Relaxed structures: P63/mmc GaS(0001) on Fm-3m MgS(100)

6 cells of GaS(0001) on 5 of MgS(100), with [11-20] along [011]; the film is strained by +2.4% and −1.5% in the plane and −0.2% along its normal. The learned potential PET-MAD placed the film on the substrate, for up to three pairs of terminations. DFT then relaxed up to 6 Å on each side of the interface, with the rest of the substrate held and the rest of the film rigid, and the same atoms of each slab alone.

The interface (36 Ga, 35 Mg and 71 S atoms), relaxed in r2SCAN+rVV10:
142
Lattice="3.6629 0 0 0 18.3148 0 0 0 53.76" pbc="T T F"
S 1.83 1.828 7.362
S 1.83 5.491 7.362
S 1.83 9.153 7.362
S 1.83 12.817 7.362
S 1.83 16.479 7.362
Mg 3.66 -0.001 7.545
Mg 3.66 3.662 7.545
Mg 3.66 7.325 7.545
Mg 3.66 10.988 7.545
Mg 3.66 14.651 7.545
Mg 1.831 1.831 9.973
Mg 1.831 5.494 9.973
Mg 1.831 9.156 9.973
Mg 1.831 12.819 9.973
Mg 1.831 16.482 9.973
S 3.662 3.66 10.053
S 3.662 7.323 10.053
S 3.662 10.986 10.053
S 3.662 14.649 10.053
S 3.662 18.312 10.053
Mg 0 0 12.617
S 1.831 1.832 12.617
Mg 0 3.663 12.617
S 1.831 5.494 12.617
Mg 0 7.326 12.617
S 1.831 9.157 12.617
Mg 0 10.989 12.617
S 1.831 12.82 12.617
Mg 0 14.652 12.617
S 1.831 16.483 12.617
S 0 0 15.207
Mg 1.831 1.832 15.207
S 0 3.663 15.207
Mg 1.831 5.494 15.207
S 0 7.326 15.207
Mg 1.831 9.157 15.207
S 0 10.989 15.207
Mg 1.831 12.82 15.207
S 0 14.652 15.207
Mg 1.831 16.483 15.207
Mg 0 0 17.797
S 1.831 1.832 17.797
Mg 0 3.663 17.797
S 1.831 5.494 17.797
Mg 0 7.326 17.797
S 1.831 9.157 17.797
Mg 0 10.989 17.797
S 1.831 12.82 17.797
Mg 0 14.652 17.797
S 1.831 16.483 17.797
S 0.001 -0.002 20.37
Mg 1.835 1.83 20.429
S 0 3.661 20.369
Mg 1.828 5.502 20.425
S 3.66 7.334 20.373
Mg 1.833 9.16 20.433
S 0.003 10.99 20.375
Mg 1.831 12.822 20.434
S 3.66 14.646 20.378
Mg 1.829 16.474 20.429
Mg 0 3.662 22.867
Mg 0.001 7.34 22.888
Mg 3.661 10.991 22.88
Mg 0.001 14.642 22.9
Mg 3.662 18.31 22.868
S 1.816 5.501 23.026
S 1.82 16.475 23.037
S 1.848 1.829 23.058
S 1.839 9.165 23.064
S 1.833 12.817 23.064
S 0.383 8.082 26.418
S 2.235 11.153 26.426
S 0.382 14.234 26.407
S 0.383 2.02 26.453
S 2.237 5.043 26.476
S 2.235 17.302 26.465
Ga 2.219 2.989 27.532
Ga 0.402 6.04 27.528
Ga 2.22 9.087 27.485
Ga 0.399 12.166 27.486
Ga 2.218 15.225 27.491
Ga 0.4 18.284 27.534
Ga 2.222 9.101 29.932
Ga 0.394 12.161 29.933
Ga 2.222 15.211 29.935
Ga 2.222 2.997 29.953
Ga 0.394 6.053 29.951
Ga 0.394 18.267 29.955
S 0.392 2.008 31.007
S 2.224 5.06 31.007
S 0.392 8.113 31.007
S 2.224 11.165 31.007
S 0.392 14.217 31.007
S 2.224 17.27 31.007
S 2.221 2.991 34.158
S 0.389 6.044 34.158
S 2.221 9.096 34.158
S 0.389 12.149 34.158
S 2.221 15.201 34.158
S 0.389 18.253 34.158
Ga 0.39 1.998 35.226
Ga 2.222 5.05 35.226
Ga 0.39 8.102 35.226
Ga 2.222 11.155 35.226
Ga 0.39 14.207 35.226
Ga 2.222 17.26 35.226
Ga 0.393 1.997 37.663
Ga 2.225 5.05 37.663
Ga 0.393 8.102 37.663
Ga 2.225 11.154 37.663
Ga 0.393 14.207 37.663
Ga 2.225 17.259 37.663
S 2.226 2.991 38.73
S 0.394 6.043 38.73
S 2.226 9.096 38.73
S 0.394 12.148 38.73
S 2.226 15.2 38.73
S 0.394 18.253 38.73
S 0.393 2.008 41.882
S 2.224 5.06 41.882
S 0.393 8.113 41.882
S 2.224 11.165 41.882
S 0.393 14.217 41.882
S 2.224 17.27 41.882
Ga 2.225 3.001 42.948
Ga 0.394 6.053 42.948
Ga 2.225 9.105 42.948
Ga 0.394 12.158 42.948
Ga 2.225 15.211 42.948
Ga 0.394 18.263 42.948
Ga 2.223 3.003 45.392
Ga 0.392 6.055 45.392
Ga 2.223 9.107 45.392
Ga 0.392 12.16 45.392
Ga 2.223 15.212 45.392
Ga 0.392 18.265 45.392
S 0.391 2.009 46.466
S 2.223 5.061 46.466
S 0.391 8.114 46.466
S 2.223 11.166 46.466
S 0.391 14.219 46.466
S 2.223 17.271 46.466

The strained slab of P63/mmc GaS(0001) alone (36 Ga and 36 S atoms), relaxed in r2SCAN+rVV10:
72
Lattice="3.6629 0 0 0 18.3148 0 0 0 33.6" pbc="T T F"
S 0.391 2.01 6.779
S 2.222 5.062 6.779
S 0.391 8.115 6.779
S 2.222 11.167 6.779
S 0.391 14.22 6.779
S 2.222 17.272 6.779
Ga 2.222 3.004 7.852
Ga 0.391 6.056 7.852
Ga 2.222 9.109 7.852
Ga 0.391 12.161 7.852
Ga 2.222 15.214 7.852
Ga 0.391 18.266 7.852
Ga 2.224 3.002 10.296
Ga 0.393 6.054 10.296
Ga 2.224 9.107 10.296
Ga 0.393 12.159 10.296
Ga 2.224 15.212 10.296
Ga 0.393 18.264 10.296
S 0.392 2.009 11.363
S 2.224 5.062 11.363
S 0.392 8.114 11.363
S 2.224 11.167 11.363
S 0.392 14.219 11.363
S 2.224 17.272 11.363
S 2.221 2.993 14.514
S 0.389 6.045 14.514
S 2.221 9.098 14.514
S 0.389 12.15 14.514
S 2.221 15.203 14.514
S 0.389 18.255 14.514
Ga 0.39 1.999 15.582
Ga 2.221 5.052 15.582
Ga 0.39 8.104 15.582
Ga 2.221 11.157 15.582
Ga 0.39 14.209 15.582
Ga 2.221 17.262 15.582
Ga 0.393 1.999 18.019
Ga 2.224 5.051 18.019
Ga 0.393 8.104 18.019
Ga 2.224 11.156 18.019
Ga 0.393 14.209 18.019
Ga 2.224 17.261 18.019
S 2.225 2.992 19.086
S 0.394 6.045 19.086
S 2.225 9.097 19.086
S 0.394 12.15 19.086
S 2.225 15.202 19.086
S 0.394 18.255 19.086
S 0.392 2.009 22.238
S 2.224 5.062 22.238
S 0.392 8.114 22.238
S 2.224 11.167 22.238
S 0.392 14.219 22.238
S 2.224 17.272 22.238
Ga 2.225 3.002 23.303
Ga 0.393 6.055 23.303
Ga 2.225 9.107 23.303
Ga 0.393 12.16 23.303
Ga 2.225 15.212 23.303
Ga 0.393 18.265 23.303
Ga 2.223 3.004 25.748
Ga 0.391 6.057 25.748
Ga 2.223 9.109 25.748
Ga 0.391 12.162 25.748
Ga 2.223 15.214 25.748
Ga 0.391 18.267 25.748
S 0.391 2.01 26.821
S 2.222 5.063 26.821
S 0.391 8.115 26.821
S 2.222 11.168 26.821
S 0.391 14.22 26.821
S 2.222 17.273 26.821
